Relaxed structures from a DFT study of perovskite SrTiO3 with 1 Zr for Ti in 4 formula units; (111) film at +2% biaxial strain

They can include metastable forms, forms that only their symmetry keeps from distorting, and reference structures, such as a clean host or a free molecule. Many lattices were held, and may come from another functional. Learned potentials proposed many of the starting structures, and made any amorphous part.

A crystal, started in the perovskite structure (12 O, 4 Sr, 3 Ti and 1 Zr atoms), relaxed in PBEsol while clamped as a (111) film:
20
Lattice="3.9126 3.9269 -0.0473 4.0262 -4.0262 0 0.1136 0.0993 -8.0051" pbc="T T T"
O 4.155 -1.683 -6.248
O 6.364 -0.077 -6.16
Zr 6 1.987 -6.052
Ti 6.051 -1.978 -5.913
O 1.745 0.099 -5.947
O 3.965 1.675 -5.897
O 5.89 -1.909 -4.066
O 2.283 -2.093 -3.954
Sr 7.954 -0.03 -3.958
Sr 4.012 -0.004 -3.939
O 4.013 2.013 -2.256
O 2.133 -0.036 -2.143
Ti 1.965 -1.91 -2.019
O 5.934 -0.088 -1.965
O 4.076 -2.126 -1.877
Ti 5.948 -1.975 -1.924
Sr 3.941 -0.009 -0.08
O 2.163 1.846 -0.109
O 5.773 1.993 -0.144
Sr 4.02 -3.965 -0.01

A crystal, started in the perovskite structure (12 O, 4 Sr, 3 Ti and 1 Zr atoms), relaxed in r2SCAN+rVV10 while clamped as a (111) film:
20
Lattice="3.9246 3.9328 -0.0462 4.032 -4.032 0 0.1074 0.0992 -8.0178" pbc="T T T"
O 4.158 -1.684 -6.223
O 6.366 -0.076 -6.17
Zr 6.011 1.99 -6.062
O 1.752 0.103 -5.953
Ti 6.06 -1.982 -5.926
O 3.97 1.689 -5.929
O 5.926 -1.912 -4.071
O 2.251 -2.097 -3.957
Sr 7.97 -0.034 -3.967
Sr 4.017 -0.002 -3.95
O 4.021 2.009 -2.225
O 2.122 -0.037 -2.144
Ti 1.969 -1.916 -2.022
O 5.953 -0.09 -1.964
O 4.081 -2.117 -1.905
Ti 5.959 -1.98 -1.931
Sr 3.953 -0.013 -0.081
O 2.138 1.849 -0.108
O 5.816 1.999 -0.142
Sr 4.028 -3.978 -0.021

A crystal, started in the perovskite structure (12 O, 4 Sr, 3 Ti and 1 Zr atoms), relaxed in LDA while clamped as a (111) film:
20
Lattice="3.8726 3.8791 -0.0478 3.9863 -3.9863 0 0.1137 0.1073 -7.9249" pbc="T T T"
O 4.114 -1.633 -6.178
O 6.324 -0.076 -6.125
Zr 5.944 1.964 -5.995
Ti 5.997 -1.959 -5.867
O 1.695 0.106 -5.857
O 3.92 1.632 -5.842
O 5.836 -1.86 -4.015
O 2.248 -2.092 -3.91
Sr 3.978 -0.012 -3.899
Sr 7.879 -0.043 -3.919
O 3.958 1.991 -2.219
O 2.098 -0.023 -2.144
Ti 1.964 -1.906 -1.998
O 4.021 -2.091 -1.863
Ti 5.907 -1.974 -1.917
O 5.871 -0.079 -1.917
Sr 3.917 -0.019 -0.093
O 2.123 1.797 -0.096
O 5.711 2.002 -0.141
Sr 3.999 -3.932 -0.025
